Relaxed structures from a DFT study of CF2 adsorbed on bare bixbyite Y2O3(111)

They can include metastable forms and reference structures, such as a clean host or a free molecule. Learned potentials proposed many of the starting structures, and made any amorphous part.

A slab (CF2O72Y48), relaxed in r2SCAN+rVV10 with the first 40 atoms held:
123
Lattice="14.9658 0 0 -7.4829 12.9608 0 0 0 25" pbc="T T F"
O -0.028 6.558 5
O -1.793 9.699 5
O 1.81 9.658 5.001
O 3.585 6.307 5.317
O -3.818 6.697 5.316
O 0.222 12.912 5.317
O 9.199 3.11 5.449
O 7.665 6.412 5.45
O 10.955 0.029 5.457
O 5.573 3.434 5.451
O 2.027 3.454 5.459
O 9.457 9.473 5.458
Y 7.277 2.026 5.811
Y 9.565 5.29 5.811
Y 5.596 5.64 5.811
Y -0.003 8.639 5.75
Y -1.866 5.791 5.893
Y 3.393 8.45 5.894
Y -1.538 11.675 5.894
Y 11.103 2.109 6.04
Y 3.754 2.286 6.041
Y 1.62 5.535 6.039
Y 7.582 8.562 6.041
Y -3.504 8.785 6.039
Y 1.873 11.597 6.039
Y 0.318 2.337 6.259
Y -5.621 11.512 6.259
Y 5.294 12.068 6.259
O 1.976 0.774 6.368
O 13.301 1.325 6.368
O 7.161 10.857 6.368
O 5.379 0.816 6.641
O 11.563 4.25 6.64
O 5.496 7.889 6.642
O -0.355 4.382 6.806
O 3.86 10.463 6.805
O -3.515 11.072 6.805
O -1.696 7.598 7.076
O 1.743 7.694 7.076
O -0.058 10.624 7.076
O 7.555 2.277 7.974
O 5.68 5.278 7.97
O 9.205 5.399 7.966
O 10.999 1.896 8.214
O 3.623 2.483 8.219
O 7.81 8.583 8.205
O -4.042 8.661 8.348
O 0.286 2.105 8.438
O 2.004 5.126 8.363
O -5.805 11.648 8.442
O 2.034 12.134 8.357
O 5.502 12.158 8.446
Y 5.577 1.339 8.812
Y 13.137 1.412 8.842
Y 11.015 4.169 8.809
Y 5.843 7.458 8.808
Y 7.169 10.668 8.825
Y 2.129 0.874 8.85
Y -0.006 4.311 9.024
Y 7.488 4.32 9.003
Y -3.739 10.792 9.017
Y 3.734 10.795 9.018
Y 9.112 1.183 9.224
Y 3.96 4.486 9.204
Y 1.814 7.221 9.212
Y 9.376 7.306 9.19
Y -2.13 7.755 9.204
Y 0.307 10.933 9.202
O -0.299 6.502 9.632
O 1.97 9.44 9.595
O -1.679 9.942 9.597
O -2.022 3.501 9.675
O 5.448 9.466 9.679
O -3.445 12.94 9.676
O 7.142 0.068 9.824
O 11.314 6.181 9.788
O 3.96 6.746 9.82
O 5.771 3.246 10.038
O 9.286 3.368 10.049
O 7.4 6.356 10.034
O 1.659 1.025 10.985
O 13.264 0.972 10.993
O 7.542 10.973 10.959
O 0.337 4.183 11.232
O -3.962 10.515 11.232
O 3.617 11.133 11.229
O 9.541 7.852 11.34
O 9.48 0.75 11.386
O 3.435 4.4 11.369
O 1.652 7.303 11.657
O -1.963 7.865 11.696
O 0.325 10.75 11.661
Y -0.328 6.245 11.823
Y 2.174 9.523 11.775
Y -1.849 10.08 11.781
Y 7.389 0.079 11.997
Y -1.669 3.141 11.999
Y 11.162 6.415 11.96
Y 3.847 6.532 12.003
Y 5.595 9.985 11.992
Y -3.967 12.797 11.984
Y 11.579 0.183 12.139
Y 1.997 2.906 12.111
Y 9.022 9.908 12.141
Y 9.383 3.015 12.217
Y 5.457 3.363 12.204
Y 7.666 6.621 12.203
Y 7.506 12.881 12.233
O -2.155 5.177 12.351
O 3.907 1.921 12.609
O 7.331 2.235 12.579
O 9.367 5.227 12.561
O 5.762 5.547 12.571
O 3.998 8.609 12.576
O -1.966 12.117 12.576
O 11.383 2.321 12.719
O 7.254 8.693 12.719
O -5.69 11.884 13.028
O 5.682 11.927 13.011
O -0.003 1.991 13.246
C 0.594 2.907 14.069
F -0.431 4.047 14.058
F 0.498 2.481 15.355

A slab (CF2O72Y48), relaxed in r2SCAN+rVV10 with the first 40 atoms held:
123
Lattice="14.9658 0 0 -7.4829 12.9608 0 0 0 25" pbc="T T F"
O -0.028 6.558 5
O -1.793 9.699 5
O 1.81 9.658 5.001
O 3.585 6.307 5.317
O -3.818 6.697 5.316
O 0.222 12.912 5.317
O 9.199 3.11 5.449
O 7.665 6.412 5.45
O 10.955 0.029 5.457
O 5.573 3.434 5.451
O 2.027 3.454 5.459
O 9.457 9.473 5.458
Y 7.277 2.026 5.811
Y 9.565 5.29 5.811
Y 5.596 5.64 5.811
Y -0.003 8.639 5.75
Y -1.866 5.791 5.893
Y 3.393 8.45 5.894
Y -1.538 11.675 5.894
Y 11.103 2.109 6.04
Y 3.754 2.286 6.041
Y 1.62 5.535 6.039
Y 7.582 8.562 6.041
Y -3.504 8.785 6.039
Y 1.873 11.597 6.039
Y 0.318 2.337 6.259
Y -5.621 11.512 6.259
Y 5.294 12.068 6.259
O 1.976 0.774 6.368
O 13.301 1.325 6.368
O 7.161 10.857 6.368
O 5.379 0.816 6.641
O 11.563 4.25 6.64
O 5.496 7.889 6.642
O -0.355 4.382 6.806
O 3.86 10.463 6.805
O -3.515 11.072 6.805
O -1.696 7.598 7.076
O 1.743 7.694 7.076
O -0.058 10.624 7.076
O 7.553 2.284 7.966
O 5.674 5.274 7.975
O 9.21 5.398 7.97
O 11.007 1.9 8.205
O 3.622 2.481 8.215
O 7.818 8.577 8.219
O 2.035 12.125 8.348
O 0.291 2.111 8.446
O 2.005 5.126 8.358
O -4.05 8.658 8.363
O -5.807 11.656 8.438
O 5.503 12.159 8.442
Y 2.134 0.873 8.841
Y 5.583 1.332 8.809
Y 13.133 1.413 8.825
Y 11.017 4.166 8.807
Y 5.851 7.456 8.812
Y 7.171 10.675 8.85
Y -0.005 4.325 9.018
Y 7.477 4.311 9.003
Y -3.751 10.806 9.025
Y 3.729 10.797 9.017
Y 9.119 1.183 9.19
Y 3.948 4.473 9.224
Y 1.828 7.223 9.202
Y 9.385 7.283 9.205
Y -2.141 7.774 9.211
Y 0.294 10.922 9.204
O -0.296 6.53 9.596
O 1.963 9.438 9.598
O -1.706 9.963 9.632
O -2.013 3.505 9.68
O 5.442 9.47 9.677
O -3.444 12.957 9.677
O 7.175 0.067 9.789
O 11.341 6.154 9.821
O 3.967 6.736 9.825
O 5.754 3.23 10.05
O 9.284 3.369 10.035
O 7.406 6.335 10.039
O 13.212 0.938 10.959
O 1.689 0.982 10.992
O 7.536 11.008 10.984
O 0.347 4.256 11.23
O -4.033 10.573 11.233
O 3.6 11.13 11.233
O 9.508 0.767 11.34
O 3.389 4.371 11.387
O 9.572 7.782 11.37
O 1.661 7.299 11.662
O -1.988 7.873 11.658
O 0.306 10.723 11.698
Y -0.327 6.311 11.776
Y 2.168 9.517 11.782
Y -1.914 10.117 11.823
Y 7.454 0.082 11.961
Y -1.638 3.117 11.993
Y 11.213 6.358 12.004
Y 3.853 6.517 11.997
Y 5.578 9.992 11.984
Y -3.933 12.831 11.998
Y 11.549 0.188 12.141
Y 1.849 2.835 12.139
Y 8.997 9.775 12.11
Y 14.883 0.014 12.235
Y 9.38 3.006 12.203
Y 5.4 3.323 12.218
Y 7.664 6.549 12.205
O -1.927 12.233 12.355
O 7.322 2.23 12.563
O -2.031 5.189 12.577
O 9.402 5.192 12.573
O 5.75 5.49 12.581
O 3.99 8.599 12.578
O 7.19 8.613 12.61
O 3.799 1.937 12.72
O 11.38 2.326 12.72
O 0.002 2.071 13.012
O 5.65 11.941 13.029
O -5.758 11.964 13.246
C -5.264 10.987 14.069
F -3.766 11.301 14.059
F -5.583 11.285 15.356

A slab (CF2O72Y48), relaxed in r2SCAN+rVV10 with the first 40 atoms held:
123
Lattice="14.9658 0 0 -7.4829 12.9608 0 0 0 25" pbc="T T F"
O -0.028 6.558 5
O -1.793 9.699 5
O 1.81 9.658 5.001
O 3.585 6.307 5.317
O -3.818 6.697 5.316
O 0.222 12.912 5.317
O 9.199 3.11 5.449
O 7.665 6.412 5.45
O 10.955 0.029 5.457
O 5.573 3.434 5.451
O 2.027 3.454 5.459
O 9.457 9.473 5.458
Y 7.277 2.026 5.811
Y 9.565 5.29 5.811
Y 5.596 5.64 5.811
Y -0.003 8.639 5.75
Y -1.866 5.791 5.893
Y 3.393 8.45 5.894
Y -1.538 11.675 5.894
Y 11.103 2.109 6.04
Y 3.754 2.286 6.041
Y 1.62 5.535 6.039
Y 7.582 8.562 6.041
Y -3.504 8.785 6.039
Y 1.873 11.597 6.039
Y 0.318 2.337 6.259
Y -5.621 11.512 6.259
Y 5.294 12.068 6.259
O 1.976 0.774 6.368
O 13.301 1.325 6.368
O 7.161 10.857 6.368
O 5.379 0.816 6.641
O 11.563 4.25 6.64
O 5.496 7.889 6.642
O -0.355 4.382 6.806
O 3.86 10.463 6.805
O -3.515 11.072 6.805
O -1.696 7.598 7.076
O 1.743 7.694 7.076
O -0.058 10.624 7.076
O 7.562 2.279 7.963
O 5.663 5.273 7.981
O 9.223 5.42 7.967
O 10.993 1.902 8.205
O 3.635 2.47 8.219
O 7.806 8.568 8.22
O 2.031 12.148 8.348
O 0.283 2.104 8.445
O 2.008 5.114 8.373
O -4.033 8.662 8.366
O 5.504 12.156 8.433
O -5.803 11.669 8.456
Y 5.588 1.339 8.803
Y 13.127 1.41 8.821
Y 11.016 4.173 8.802
Y 5.812 7.436 8.845
Y 7.163 10.663 8.83
Y 2.131 0.915 8.895
Y -0.021 4.334 9.001
Y 7.496 4.328 8.97
Y -3.742 10.798 9.002
Y 3.735 10.808 9.01
Y 9.115 1.192 9.215
Y 1.827 7.232 9.214
Y 9.389 7.308 9.215
Y -2.105 7.752 9.224
Y 0.307 10.943 9.191
Y 3.952 4.448 9.254
O -0.291 6.504 9.64
O 1.97 9.479 9.566
O -1.686 9.957 9.618
O 12.933 3.5 9.658
O 5.428 9.456 9.679
O -3.445 12.943 9.692
O 7.147 0.075 9.817
O 11.346 6.168 9.825
O 3.929 6.655 9.915
O 5.828 3.235 10.035
O 9.288 3.377 10.039
O 7.413 6.349 10.047
O 13.211 0.933 10.948
O 7.516 10.989 10.951
O 1.818 1.173 11.079
O 0.295 4.201 11.177
O -3.984 10.559 11.246
O 3.626 11.133 11.23
O 9.474 0.753 11.376
O 3.547 4.125 11.434
O 9.581 7.847 11.38
O 1.62 7.428 11.523
O -1.94 7.885 11.714
O 0.301 10.781 11.69
Y 2.172 9.547 11.759
Y -1.851 10.105 11.788
Y -0.228 6.246 11.879
Y 7.394 0.104 11.984
Y -1.682 3.103 11.961
Y 11.237 6.386 11.996
Y 5.568 9.973 12
Y -4.067 12.709 11.953
Y 11.565 0.175 12.142
Y 3.624 6.44 12.143
Y 8.974 9.915 12.132
Y 9.401 3.022 12.207
Y 5.61 3.564 12.201
Y 7.697 6.657 12.206
Y 14.943 0.026 12.293
Y 1.716 3.08 12.321
O -2.023 12.229 12.538
O 7.351 2.26 12.581
O -2.036 5.181 12.553
O 9.392 5.229 12.566
O 5.752 5.64 12.577
O 3.961 8.554 12.571
O 11.37 2.313 12.726
O 7.246 8.706 12.729
O -0.07 2.097 13.045
O -5.74 11.873 13.027
O 5.669 11.931 13.028
F 1.784 5.302 13.23
O 3.297 1.632 13.614
C 4.339 2.207 13.95
F 4.753 1.836 15.19

A slab (CF2O72Y48), relaxed in r2SCAN+rVV10 with the first 40 atoms held:
123
Lattice="14.9658 0 0 -7.4829 12.9608 0 0 0 25" pbc="T T F"
O -0.028 6.558 5
O -1.793 9.699 5
O 1.81 9.658 5.001
O 3.585 6.307 5.317
O -3.818 6.697 5.316
O 0.222 12.912 5.317
O 9.199 3.11 5.449
O 7.665 6.412 5.45
O 10.955 0.029 5.457
O 5.573 3.434 5.451
O 2.027 3.454 5.459
O 9.457 9.473 5.458
Y 7.277 2.026 5.811
Y 9.565 5.29 5.811
Y 5.596 5.64 5.811
Y -0.003 8.639 5.75
Y -1.866 5.791 5.893
Y 3.393 8.45 5.894
Y -1.538 11.675 5.894
Y 11.103 2.109 6.04
Y 3.754 2.286 6.041
Y 1.62 5.535 6.039
Y 7.582 8.562 6.041
Y -3.504 8.785 6.039
Y 1.873 11.597 6.039
Y 0.318 2.337 6.259
Y -5.621 11.512 6.259
Y 5.294 12.068 6.259
O 1.976 0.774 6.368
O 13.301 1.325 6.368
O 7.161 10.857 6.368
O 5.379 0.816 6.641
O 11.563 4.25 6.64
O 5.496 7.889 6.642
O -0.355 4.382 6.806
O 3.86 10.463 6.805
O -3.515 11.072 6.805
O -1.696 7.598 7.076
O 1.743 7.694 7.076
O -0.058 10.624 7.076
O 7.56 2.267 7.975
O 5.673 5.268 7.969
O 9.207 5.377 7.968
O 10.995 1.9 8.216
O 3.628 2.486 8.208
O 7.81 8.582 8.21
O -4.049 8.663 8.348
O 0.288 2.102 8.438
O 2.014 5.119 8.352
O -5.805 11.668 8.435
O 2.027 12.12 8.377
O 5.52 12.148 8.455
Y 2.135 0.882 8.804
Y 5.595 1.345 8.797
Y 13.122 1.413 8.818
Y 11.016 4.189 8.837
Y 5.849 7.456 8.804
Y 7.203 10.662 8.893
Y 0 4.318 9.01
Y 7.48 4.311 9.001
Y -3.751 10.79 9.013
Y 3.735 10.795 9.027
Y 9.113 1.172 9.231
Y 3.951 4.478 9.22
Y 1.83 7.224 9.196
Y 9.383 7.284 9.18
Y -2.132 7.756 9.21
Y 0.267 10.909 9.228
O -0.27 6.502 9.559
O 1.96 9.442 9.61
O 4.05 0.011 9.663
O -2.011 3.499 9.685
O 5.467 9.467 9.712
O -1.739 9.971 9.652
O 7.14 0.059 9.83
O 3.969 6.739 9.819
O 11.321 6.189 9.856
O 5.752 3.232 10.05
O 7.38 6.325 10.023
O 9.278 3.363 10.056
O 13.206 0.925 10.956
O 1.685 1.007 10.955
O 7.635 10.932 11.053
O 0.335 4.236 11.227
O -4.056 10.647 11.22
O 3.62 11.127 11.247
O 9.46 7.827 11.278
O 9.467 0.74 11.399
O 3.384 4.379 11.387
O -1.867 7.842 11.518
O 1.673 7.302 11.662
O 0.272 10.707 11.719
Y -0.316 6.298 11.751
Y 2.165 9.525 11.789
Y -2.007 10.026 11.881
Y -3.919 12.869 11.878
Y 7.387 0.046 11.999
Y -1.661 3.147 11.995
Y 3.85 6.526 11.99
Y 5.63 9.977 12.007
Y 1.841 2.845 12.125
Y -3.747 6.575 12.105
Y 14.886 0.018 12.17
Y 11.542 0.181 12.152
Y 9.37 3.037 12.222
Y 5.4 3.343 12.214
Y 7.671 6.568 12.185
Y 9.15 9.73 12.275
O 7.302 2.227 12.575
O -2.066 5.231 12.562
O 9.409 5.253 12.58
O 5.751 5.505 12.578
O 4.012 8.604 12.579
O -2.006 12.145 12.555
O 3.799 1.937 12.698
O 11.369 2.325 12.717
O 7.257 8.636 12.772
O 0.001 2.053 13.002
O 5.687 11.941 13.03
F -5.664 11.996 13.113
F -3.823 8.717 13.227
C 8.504 9.615 14.91
O 7.987 9.409 15.889
